Relaxed structures from a DFT study of Ti(NH)I3 adsorbed on N/Ti-terminated TiN(100)

They can include metastable forms and reference structures, such as a clean host or a free molecule. Learned potentials proposed many of the starting structures, and made any amorphous part.

A slab (HI3N49Ti49), relaxed in rev-vdW-DF2 with the first 48 atoms held:
102
Lattice="10.7848 0 0 -4.148 9.9552 0 0 0 25" pbc="T T F"
N 0.01 0 6
Ti 2.084 0.415 6
N 4.158 0.83 6
Ti 6.232 1.244 6
N 8.306 1.659 6
Ti -0.405 2.074 6
N 1.669 2.489 6
Ti 3.743 2.904 6
N 5.817 3.318 6
Ti 7.891 3.733 6
N -0.82 4.148 6
Ti 1.254 4.563 6
N 3.328 4.978 6
Ti 5.402 5.392 6
N 7.476 5.807 6
Ti -1.234 6.222 6
N 0.84 6.637 6
Ti 2.914 7.052 6
N 4.988 7.466 6
Ti 7.062 7.881 6
N -1.649 8.296 6
Ti 0.425 8.711 6
N 2.499 9.126 6
Ti 4.573 9.54 6
Ti 0.01 0 8.115
N 2.084 0.415 8.115
Ti 4.158 0.83 8.115
N 6.232 1.244 8.115
Ti 8.306 1.659 8.115
N -0.405 2.074 8.115
Ti 1.669 2.489 8.115
N 3.743 2.904 8.115
Ti 5.817 3.318 8.115
N 7.891 3.733 8.115
Ti -0.82 4.148 8.115
N 1.254 4.563 8.115
Ti 3.328 4.978 8.115
N 5.402 5.392 8.115
Ti 7.476 5.807 8.115
N -1.234 6.222 8.115
Ti 0.84 6.637 8.115
N 2.914 7.052 8.115
Ti 4.988 7.466 8.115
N 7.062 7.881 8.115
Ti -1.649 8.296 8.115
N 0.425 8.711 8.115
Ti 2.499 9.126 8.115
N 4.573 9.54 8.115
Ti 2.118 0.389 10.226
Ti 6.217 1.214 10.219
N 8.304 1.659 10.243
Ti -0.398 2.067 10.209
N 1.669 2.485 10.237
Ti 3.746 2.882 10.217
N 5.818 3.317 10.243
Ti 7.89 3.735 10.218
N -0.822 4.148 10.241
Ti 1.251 4.584 10.217
N 3.328 4.981 10.238
Ti 5.397 5.399 10.212
N 7.48 5.809 10.243
Ti -1.218 6.249 10.227
Ti 2.879 7.081 10.217
N 4.986 7.468 10.241
Ti 7.088 7.889 10.22
Ti 4.537 9.531 10.228
N -4.139 9.954 10.245
N 4.161 0.818 10.26
N 0.837 6.648 10.26
N -1.633 8.298 10.268
N 2.492 9.126 10.263
Ti 0.434 8.713 10.418
Ti 0.003 0.01 12.235
Ti 8.311 1.675 12.232
Ti 1.652 2.495 12.225
Ti 5.83 3.337 12.236
Ti -0.834 4.133 12.233
Ti 3.344 4.969 12.227
Ti 7.474 5.795 12.239
Ti 4.998 7.454 12.226
N 2.069 0.429 12.339
Ti 4.137 0.924 12.348
N 6.247 1.279 12.311
N 3.735 2.942 12.317
N 1.258 4.523 12.316
N -1.244 6.197 12.343
Ti 0.853 6.54 12.348
N 2.936 7.03 12.306
N 7.03 7.873 12.322
N -0.407 2.073 12.372
N 7.891 3.731 12.38
N 5.402 5.395 12.376
Ti -1.721 8.28 12.373
N 4.598 9.547 12.374
N 0.429 8.711 12.529
Ti 2.562 9.139 12.476
Ti 0.616 8.749 14.497
N 2.414 9.11 14.473
I 4.184 1.414 15.227
I 1.093 6.109 15.228
I -2.129 8.199 15.234
H 3.158 9.257 15.161

A slab (HI3N49Ti49), relaxed in rev-vdW-DF2 with the first 48 atoms held:
102
Lattice="10.7848 0 0 -4.148 9.9552 0 0 0 25" pbc="T T F"
N 0.01 0 6
Ti 2.084 0.415 6
N 4.158 0.83 6
Ti 6.232 1.244 6
N 8.306 1.659 6
Ti -0.405 2.074 6
N 1.669 2.489 6
Ti 3.743 2.904 6
N 5.817 3.318 6
Ti 7.891 3.733 6
N -0.82 4.148 6
Ti 1.254 4.563 6
N 3.328 4.978 6
Ti 5.402 5.392 6
N 7.476 5.807 6
Ti -1.234 6.222 6
N 0.84 6.637 6
Ti 2.914 7.052 6
N 4.988 7.466 6
Ti 7.062 7.881 6
N -1.649 8.296 6
Ti 0.425 8.711 6
N 2.499 9.126 6
Ti 4.573 9.54 6
Ti 0.01 0 8.115
N 2.084 0.415 8.115
Ti 4.158 0.83 8.115
N 6.232 1.244 8.115
Ti 8.306 1.659 8.115
N -0.405 2.074 8.115
Ti 1.669 2.489 8.115
N 3.743 2.904 8.115
Ti 5.817 3.318 8.115
N 7.891 3.733 8.115
Ti -0.82 4.148 8.115
N 1.254 4.563 8.115
Ti 3.328 4.978 8.115
N 5.402 5.392 8.115
Ti 7.476 5.807 8.115
N -1.234 6.222 8.115
Ti 0.84 6.637 8.115
N 2.914 7.052 8.115
Ti 4.988 7.466 8.115
N 7.062 7.881 8.115
Ti -1.649 8.296 8.115
N 0.425 8.711 8.115
Ti 2.499 9.126 8.115
N 4.573 9.54 8.115
Ti 2.08 0.417 10.216
N 4.165 0.828 10.243
Ti 6.26 1.215 10.22
Ti -0.42 2.069 10.218
N 1.667 2.487 10.24
Ti 3.745 2.891 10.211
N 5.817 3.316 10.24
Ti 7.897 3.721 10.216
N -0.82 4.149 10.241
Ti 1.25 4.558 10.219
N 3.327 4.98 10.241
Ti 5.403 5.421 10.214
N 7.475 5.809 10.238
Ti -1.245 6.217 10.214
N 0.844 6.637 10.246
Ti 2.936 7.084 10.22
Ti 7.03 7.886 10.214
N -1.644 8.297 10.243
Ti 0.47 8.725 10.232
N 8.307 1.652 10.26
N 4.985 7.477 10.258
N 2.502 9.125 10.266
N 6.634 9.954 10.268
Ti 4.542 9.532 10.392
Ti 4.152 0.837 12.233
Ti 1.673 2.5 12.231
Ti 5.808 3.326 12.222
Ti -0.815 4.154 12.242
Ti 3.322 4.963 12.228
Ti 7.482 5.811 12.233
Ti 0.838 6.623 12.233
Ti -1.64 8.288 12.226
Ti 0.052 0.01 12.27
N 6.215 1.272 12.326
N -0.38 2.084 12.327
N 7.879 3.767 12.304
N 5.403 5.359 12.302
N 2.906 7.015 12.328
N 7.088 7.888 12.321
N 2.085 0.416 12.381
Ti 8.305 1.714 12.357
N 3.745 2.903 12.374
N 1.256 4.562 12.379
N -1.233 6.225 12.376
Ti 5.006 7.418 12.357
N 0.395 8.703 12.363
Ti 2.469 9.119 12.465
N 4.582 9.545 12.608
N 2.462 9.115 14.469
Ti 4.206 9.472 14.777
I 8.517 2.268 15.142
I 5.427 7.001 15.14
H 1.709 8.959 15.145
I 4.036 9.438 17.502
